Relaxed crystal structures

MnCH3PO3·H2O (Pnma), relaxed in r2SCAN+rVV10:
{"group": "Pnma", "cell": {"a": 16.972, "b": 5.778, "c": 4.82}, "sites": [["Mn", "4c", 0.2359, 0.25, 0.1777], ["H", "4c", 0.4645, 0.25, 0.0321], ["H", "8d", 0.018, 0.5969, 0.2178], ["H", "8d", 0.1472, 0.116, 0.7302], ["C", "4c", 0.4547, 0.25, 0.8084], ["P", "4c", 0.3513, 0.25, 0.7391], ["O", "4c", 0.1443, 0.25, 0.8525], ["O", "4c", 0.3381, 0.25, 0.4285], ["O", "8d", 0.186, 0.5362, 0.3839]]}

Lu2MnO3(CN2) (P-6m2), relaxed in r2SCAN+rVV10:
{"group": "P-6m2", "cell": {"a": 3.592, "c": 10.443}, "sites": [["Mn", "1a", 0, 0, 0], ["O", "1c", "1/3", "2/3", 0], ["O", "2g", 0, 0, 0.1978], ["Lu", "2h", "1/3", "2/3", 0.2478], ["N", "2i", "2/3", "1/3", 0.3825], ["C", "1f", "2/3", "1/3", 0.5]]}

Fe2CO2F6 (Ima2), relaxed in r2SCAN+rVV10:
{"group": "Ima2", "cell": {"a": 7.326, "b": 10.48, "c": 7.295}, "sites": [["Fe", "4b", 0.25, 0.7501, 0], ["Fe", "4a", 0, 0, 0.2519], ["F", "4b", 0.25, 0.055, 0.243], ["F", "4b", 0.25, 0.6929, 0.2494], ["F", "8c", 0.4351, 0.873, 0.4321], ["F", "8c", 0.4332, 0.8767, 0.0625], ["C", "4b", 0.25, 0.1339, 0.7717], ["O", "4b", 0.25, 0.2076, 0.89], ["O", "4b", 0.25, 0.0597, 0.654]]}

Fe3CrC2O4F12 (Cm), relaxed in r2SCAN+rVV10:
{"group": "Im", "cell": {"a": 7.244, "b": 7.317, "c": 10.449, "beta": 90.44}, "sites": [["Cr", "2a", -0.0007, 0, 0.0005], ["Fe", "2a", 0.4998, 0, -0.0008], ["Fe", "4b", 0.2528, 0.2502, 0.2495], ["F", "2a", 0.2444, 0, 0.3045], ["F", "2a", 0.7421, 0, 0.6935], ["F", "2a", 0.2462, 0, 0.9424], ["F", "2a", 0.7522, 0, 0.0583], ["F", "4b", 0.434, 0.1854, 0.123], ["F", "4b", 0.9334, 0.1832, 0.8784], ["F", "4b", 0.0617, 0.182, 0.1247], ["F", "4b", 0.5612, 0.1828, 0.8715], ["C", "2a", 0.7741, 0, 0.3848], ["C", "2a", 0.2714, 0, 0.6163], ["O", "2a", 0.8951, 0, 0.458], ["O", "2a", 0.3892, 0, 0.542], ["O", "2a", 0.6537, 0, 0.3111], ["O", "2a", 0.1542, 0, 0.6911]]}

AgFe2SnC2O4F12 (C2/m), relaxed in r2SCAN+rVV10:
{"group": "C2/m", "cell": {"a": 13.063, "b": 7.392, "c": 8.561, "beta": 130.09}, "sites": [["Ag", "2a", 0, 0, 0], ["Fe", "4f", 0.25, 0.25, 0.5], ["Sn", "2c", 0, 0, 0.5], ["C", "4i", 0.3523, 0, 0.0933], ["O", "4i", 0.3346, 0, 0.2102], ["O", "4i", 0.3707, 0, 0.9776], ["F", "4i", 0.0823, 0, 0.7844], ["F", "4i", 0.3088, 0, 0.5526], ["F", "8j", 0.1143, 0.1966, 0.2247], ["F", "8j", 0.1273, 0.1912, 0.5532]]}

CuFe2SnC2O4F12 (C2/c), relaxed in r2SCAN+rVV10:
{"group": "C2/c", "cell": {"a": 12.343, "b": 8.11, "c": 14.671, "beta": 126.45}, "sites": [["Sn", "4c", 0.25, 0.25, 0], ["Cu", "4d", 0.25, 0.25, 0.5], ["Fe", "4a", 0, 0, 0], ["Fe", "4e", 0, 0.0197, 0.25], ["F", "8f", 0.1657, 0.465, 0.9529], ["F", "8f", 0.5608, 0.4986, 0.1557], ["F", "8f", 0.3639, 0.6669, 0.1485], ["F", "8f", 0.3617, 0.6517, 0.9645], ["F", "8f", 0.3741, 0.3349, 0.1574], ["F", "8f", 0.3796, 0.3159, 0.9679], ["C", "8f", 0.6136, -0.0029, 0.185], ["O", "8f", 0.5865, 0.858, 0.1744], ["O", "8f", 0.641, 0.1361, 0.1954]]}

Ag2FeSbC2O4F12 (Cm), relaxed in r2SCAN+rVV10:
{"group": "Im", "cell": {"a": 7.606, "b": 7.718, "c": 12.02, "beta": 81.16}, "sites": [["Sb", "2a", 0.0008, 0, 0.0037], ["Fe", "2a", 0.5037, 0, -0.0018], ["Ag", "4b", 0.259, 0.2496, 0.2494], ["F", "2a", 0.1876, 0, 0.2838], ["F", "2a", 0.8264, 0, 0.7117], ["F", "2a", 0.2542, 0, 0.9535], ["F", "2a", 0.7467, 0, 0.0522], ["F", "4b", 0.4326, 0.1747, 0.1035], ["F", "4b", 0.5771, 0.1713, 0.8909], ["F", "4b", 0.0238, 0.1737, 0.11], ["F", "4b", 0.9743, 0.1732, 0.8977], ["C", "2a", 0.6452, 0, 0.3802], ["C", "2a", 0.265, 0, 0.6143], ["O", "2a", 0.6929, 0, 0.4674], ["O", "2a", 0.5983, 0, 0.2926], ["O", "2a", 0.2718, 0, 0.5171], ["O", "2a", 0.2595, 0, 0.7114]]}

CuFe2HfC2O4F12 (C2/c), relaxed in r2SCAN+rVV10:
{"group": "C2/c", "cell": {"a": 12.403, "b": 8.155, "c": 14.683, "beta": 126.32}, "sites": [["Hf", "4c", 0.25, 0.25, 0], ["Cu", "4d", 0.25, 0.25, 0.5], ["Fe", "4a", 0, 0, 0], ["Fe", "4e", 0, 0.0253, 0.25], ["F", "8f", 0.165, 0.4681, 0.9513], ["F", "8f", 0.5625, 0.5019, 0.1566], ["F", "8f", 0.3647, 0.6736, 0.1502], ["F", "8f", 0.3635, 0.6499, 0.9675], ["F", "8f", 0.3749, 0.3435, 0.1563], ["F", "8f", 0.3812, 0.3184, 0.9691], ["C", "8f", 0.614, 0.0022, 0.185], ["O", "8f", 0.5964, 0.8617, 0.1742], ["O", "8f", 0.6323, 0.1429, 0.1958]]}

CuFe2GeC2O4F12 (C2/c), relaxed in r2SCAN+rVV10:
{"group": "C2/c", "cell": {"a": 12.057, "b": 8.058, "c": 14.528, "beta": 127.05}, "sites": [["Ge", "4c", 0.25, 0.25, 0], ["Cu", "4d", 0.25, 0.25, 0.5], ["Fe", "4a", 0, 0, 0], ["Fe", "4e", 0, 0.0057, 0.25], ["F", "8f", 0.1706, 0.446, 0.9597], ["F", "8f", 0.5667, 0.4949, 0.1585], ["F", "8f", 0.3619, 0.6572, 0.1483], ["F", "8f", 0.362, 0.6566, 0.9632], ["F", "8f", 0.3709, 0.3207, 0.1493], ["F", "8f", 0.3701, 0.318, 0.9696], ["C", "8f", 0.6099, -0.0039, 0.1819], ["O", "8f", 0.5767, 0.8576, 0.1678], ["O", "8f", 0.6434, 0.1343, 0.196]]}

CuFe2GeC2O4F12 (P-1), relaxed in r2SCAN+rVV10:
{"group": "P-1", "cell": {"a": 4.984, "b": 5.261, "c": 21.818, "alpha": 88.23, "beta": 83.92, "gamma": 91.28}, "sites": [["Fe", "2i", 0.7096, 0.77, 0.0844], ["Fe", "2i", 0.2113, 0.2718, 0.0833], ["Ge", "2i", 0.6114, 0.8301, 0.2504], ["Cu", "2i", 0.1204, 0.3222, 0.2453], ["F", "2i", 0.6273, 0.7421, 0.0007], ["F", "2i", 0.9054, 0.0801, 0.0619], ["F", "2i", 0.5184, 0.4575, 0.1057], ["F", "2i", 0.3874, 0.9597, 0.1024], ["F", "2i", 0.0346, 0.5842, 0.0642], ["F", "2i", 0.789, 0.7927, 0.1715], ["F", "2i", 0.041, 0.291, 0.1649], ["F", "2i", 0.9104, 0.0073, 0.2702], ["F", "2i", 0.3299, 0.6439, 0.2246], ["F", "2i", 0.481, 0.1163, 0.2217], ["F", "2i", 0.7643, 0.5428, 0.2731], ["F", "2i", 0.4413, 0.8603, 0.3239], ["O", "2i", 0.1824, 0.368, 0.3344], ["C", "2i", 0.0664, 0.5169, 0.3656], ["O", "2i", 0.951, 0.6544, 0.398], ["C", "1b", 0, 0, 0.5], ["O", "2i", 0.9045, 0.8459, 0.5354], ["C", "1h", 0.5, 0.5, 0.5], ["O", "2i", 0.5847, 0.3362, 0.5285]]}

CuFe2GeC2O4F12 (C2/m), relaxed in r2SCAN+rVV10:
{"group": "C2/m", "cell": {"a": 12.593, "b": 7.269, "c": 8.07, "beta": 130.24}, "sites": [["Cu", "2a", 0, 0, 0], ["Fe", "4f", 0.25, 0.25, 0.5], ["Ge", "2c", 0, 0, 0.5], ["C", "4i", 0.3587, 0, 0.1058], ["O", "4i", 0.3411, 0, 0.2306], ["O", "4i", 0.3767, 0, 0.982], ["F", "4i", 0.0798, 0, 0.776], ["F", "4i", 0.318, 0, 0.5651], ["F", "8j", 0.1131, 0.1847, 0.2059], ["F", "8j", 0.1202, 0.1787, 0.5504]]}

CuFe2GeC2O4F12 (Pmna), relaxed in r2SCAN+rVV10:
{"group": "Pmna", "cell": {"a": 7.247, "b": 8.088, "c": 9.598}, "sites": [["Ge", "2a", 0, 0, 0], ["Cu", "2d", 0, 0.5, 0], ["Fe", "4g", 0.25, 0.2518, 0.25], ["F", "4h", 0, 0.1961, 0.9213], ["F", "4h", 0, 0.2406, 0.3164], ["F", "8i", 0.1873, 0.4042, 0.1097], ["F", "8i", 0.1791, 0.0682, 0.1212], ["C", "4h", 0, 0.7357, 0.356], ["O", "4h", 0, 0.5977, 0.3225], ["O", "4h", 0, 0.8731, 0.39]]}

CuFe2GeC2O4F12 (C2/c), relaxed in r2SCAN+U+rVV10:
{"group": "C2/c", "cell": {"a": 12.064, "b": 8.076, "c": 14.548, "beta": 127.11}, "sites": [["Ge", "4c", 0.25, 0.25, 0], ["Cu", "4d", 0.25, 0.25, 0.5], ["Fe", "4a", 0, 0, 0], ["Fe", "4e", 0, 0.0059, 0.25], ["F", "8f", 0.1701, 0.445, 0.9593], ["F", "8f", 0.5698, 0.4946, 0.16], ["F", "8f", 0.3613, 0.6579, 0.1481], ["F", "8f", 0.3628, 0.6555, 0.9654], ["F", "8f", 0.3709, 0.3213, 0.1491], ["F", "8f", 0.3701, 0.3183, 0.9698], ["C", "8f", 0.6097, -0.0025, 0.1813], ["O", "8f", 0.5784, 0.8587, 0.1683], ["O", "8f", 0.6413, 0.1361, 0.1944]]}
